Relaxed structures from a DFT study of Te on Mo's site in Mo (Im-3m)

They can include metastable forms and reference structures, such as a clean host or a free molecule. Learned potentials proposed many of the starting structures, and made any amorphous part.

A periodic cell (Mo215Te), relaxed in r2SCAN:
216
Lattice="-9.4532 9.4532 9.4532 9.4532 -9.4532 9.4532 9.4532 9.4532 -9.4532" pbc="T T T"
Mo 7.844 7.844 -7.844
Mo 6.3 6.3 -6.3
Mo 9.453 6.291 -6.291
Mo 6.291 9.453 -6.291
Mo 4.727 4.727 -4.727
Mo 7.879 4.727 -4.727
Mo 11.028 4.727 -4.727
Mo 4.727 7.879 -4.727
Mo 7.875 7.875 -4.717
Mo 4.727 11.028 -4.727
Mo 3.154 3.154 -3.154
Mo 6.3 3.15 -3.15
Mo 12.606 3.15 -3.15
Mo 3.15 6.3 -3.15
Mo 6.303 6.303 -3.153
Mo 3.15 12.606 -3.15
Mo 9.453 3.149 -3.149
Mo 9.453 6.301 -3.148
Mo 3.149 9.453 -3.149
Mo 6.301 9.453 -3.148
Mo 1.609 1.609 -1.609
Mo 4.736 1.578 -1.578
Mo 7.878 1.575 -1.575
Mo 11.028 1.575 -1.575
Mo 14.17 1.578 -1.578
Mo 1.578 4.736 -1.578
Mo 4.727 4.727 -1.574
Mo 7.878 4.727 -1.575
Mo 11.029 4.727 -1.575
Mo 1.575 7.878 -1.575
Mo 4.727 7.878 -1.575
Mo 7.878 7.878 -1.575
Mo 1.575 11.028 -1.575
Mo 4.727 11.029 -1.575
Mo 1.578 14.17 -1.578
Te 0 0 0
Mo 3.17 0 0
Mo 6.294 0 0
Mo 9.453 0 0
Mo 12.612 0 0
Mo 15.737 0 0
Mo 0 3.17 0
Mo 3.162 3.162 0
Mo 6.305 3.152 0
Mo 9.453 3.151 0
Mo 12.601 3.152 0
Mo 0 6.294 0
Mo 3.152 6.305 0
Mo 6.304 6.304 0
Mo 9.453 6.302 0
Mo 0 9.453 0
Mo 3.151 9.453 0
Mo 6.302 9.453 0
Mo 0 12.612 0
Mo 3.152 12.601 0
Mo 0 15.737 0
Mo 1.609 -1.609 1.609
Mo 4.736 -1.578 1.578
Mo 7.878 -1.575 1.575
Mo 11.028 -1.575 1.575
Mo 14.17 -1.578 1.578
Mo -1.609 1.609 1.609
Mo 1.609 1.609 1.609
Mo 4.736 1.578 1.578
Mo 7.878 1.575 1.575
Mo 11.028 1.575 1.575
Mo 14.17 1.578 1.578
Mo -1.578 4.736 1.578
Mo 1.578 4.736 1.578
Mo 4.727 4.727 1.574
Mo 7.878 4.727 1.575
Mo 11.029 4.727 1.575
Mo -1.575 7.878 1.575
Mo 1.575 7.878 1.575
Mo 4.727 7.878 1.575
Mo 7.878 7.878 1.575
Mo -1.575 11.028 1.575
Mo 1.575 11.028 1.575
Mo 4.727 11.029 1.575
Mo -1.578 14.17 1.578
Mo 1.578 14.17 1.578
Mo 9.453 -3.149 3.149
Mo 9.453 3.149 3.149
Mo 9.453 6.301 3.148
Mo -3.149 9.453 3.149
Mo 3.149 9.453 3.149
Mo 6.301 9.453 3.148
Mo 3.154 -3.154 3.154
Mo 6.3 -3.15 3.15
Mo 12.606 -3.15 3.15
Mo 0 0 3.17
Mo 3.162 0 3.162
Mo 6.305 0 3.152
Mo 9.453 0 3.151
Mo 12.601 0 3.152
Mo -3.154 3.154 3.154
Mo 0 3.162 3.162
Mo 3.154 3.154 3.154
Mo 6.3 3.15 3.15
Mo 12.606 3.15 3.15
Mo -3.15 6.3 3.15
Mo 0 6.305 3.152
Mo 3.15 6.3 3.15
Mo 6.303 6.303 3.153
Mo 0 9.453 3.151
Mo -3.15 12.606 3.15
Mo 0 12.601 3.152
Mo 3.15 12.606 3.15
Mo 4.727 -4.727 4.727
Mo 7.879 -4.727 4.727
Mo 11.028 -4.727 4.727
Mo 1.578 -1.578 4.736
Mo 4.727 -1.574 4.727
Mo 7.878 -1.575 4.727
Mo 11.029 -1.575 4.727
Mo -1.578 1.578 4.736
Mo 1.578 1.578 4.736
Mo 4.727 1.574 4.727
Mo 7.878 1.575 4.727
Mo 11.029 1.575 4.727
Mo -4.727 4.727 4.727
Mo -1.574 4.727 4.727
Mo 1.574 4.727 4.727
Mo 4.727 4.727 4.727
Mo 7.879 4.727 4.727
Mo 11.028 4.727 4.727
Mo -4.727 7.879 4.727
Mo -1.575 7.878 4.727
Mo 1.575 7.878 4.727
Mo 4.727 7.879 4.727
Mo 7.875 7.875 4.717
Mo -4.727 11.028 4.727
Mo -1.575 11.029 4.727
Mo 1.575 11.029 4.727
Mo 4.727 11.028 4.727
Mo 6.3 -6.3 6.3
Mo 9.453 -6.291 6.291
Mo 3.15 -3.15 6.3
Mo 6.303 -3.153 6.303
Mo 9.453 -3.148 6.301
Mo 0 0 6.294
Mo 3.152 0 6.305
Mo 6.304 0 6.304
Mo 9.453 0 6.302
Mo 9.453 3.148 6.301
Mo -3.15 3.15 6.3
Mo 0 3.152 6.305
Mo 3.15 3.15 6.3
Mo 6.303 3.153 6.303
Mo -6.3 6.3 6.3
Mo -3.153 6.303 6.303
Mo 0 6.304 6.304
Mo 3.153 6.303 6.303
Mo 6.3 6.3 6.3
Mo 9.453 6.291 6.291
Mo -6.291 9.453 6.291
Mo -3.148 9.453 6.301
Mo 0 9.453 6.302
Mo 3.148 9.453 6.301
Mo 6.291 9.453 6.291
Mo 7.844 -7.844 7.844
Mo -7.844 7.844 7.844
Mo 7.844 7.844 7.844
Mo 4.727 -4.727 7.879
Mo 7.875 -4.717 7.875
Mo 1.575 -1.575 7.878
Mo 4.727 -1.575 7.878
Mo 7.878 -1.575 7.878
Mo -1.575 1.575 7.878
Mo 1.575 1.575 7.878
Mo 4.727 1.575 7.878
Mo 7.878 1.575 7.878
Mo -4.727 4.727 7.879
Mo -1.575 4.727 7.878
Mo 1.575 4.727 7.878
Mo 4.727 4.727 7.879
Mo 7.875 4.717 7.875
Mo -4.717 7.875 7.875
Mo -1.575 7.878 7.878
Mo 1.575 7.878 7.878
Mo 4.717 7.875 7.875
Mo 6.291 -6.291 9.453
Mo 3.149 -3.149 9.453
Mo 6.301 -3.148 9.453
Mo 0 0 9.453
Mo 3.151 0 9.453
Mo 6.302 0 9.453
Mo -3.149 3.149 9.453
Mo 3.149 3.149 9.453
Mo 6.301 3.148 9.453
Mo 0 3.151 9.453
Mo -6.291 6.291 9.453
Mo -3.148 6.301 9.453
Mo 0 6.302 9.453
Mo 3.148 6.301 9.453
Mo 6.291 6.291 9.453
Mo 4.727 -4.727 11.028
Mo 1.575 -1.575 11.028
Mo 4.727 -1.575 11.029
Mo -1.575 1.575 11.028
Mo 1.575 1.575 11.028
Mo 4.727 1.575 11.029
Mo -4.727 4.727 11.028
Mo -1.575 4.727 11.029
Mo 1.575 4.727 11.029
Mo 4.727 4.727 11.028
Mo 3.15 -3.15 12.606
Mo 0 0 12.612
Mo 3.152 0 12.601
Mo -3.15 3.15 12.606
Mo 0 3.152 12.601
Mo 3.15 3.15 12.606
Mo 1.578 -1.578 14.17
Mo -1.578 1.578 14.17
Mo 1.578 1.578 14.17
Mo 0 0 15.737
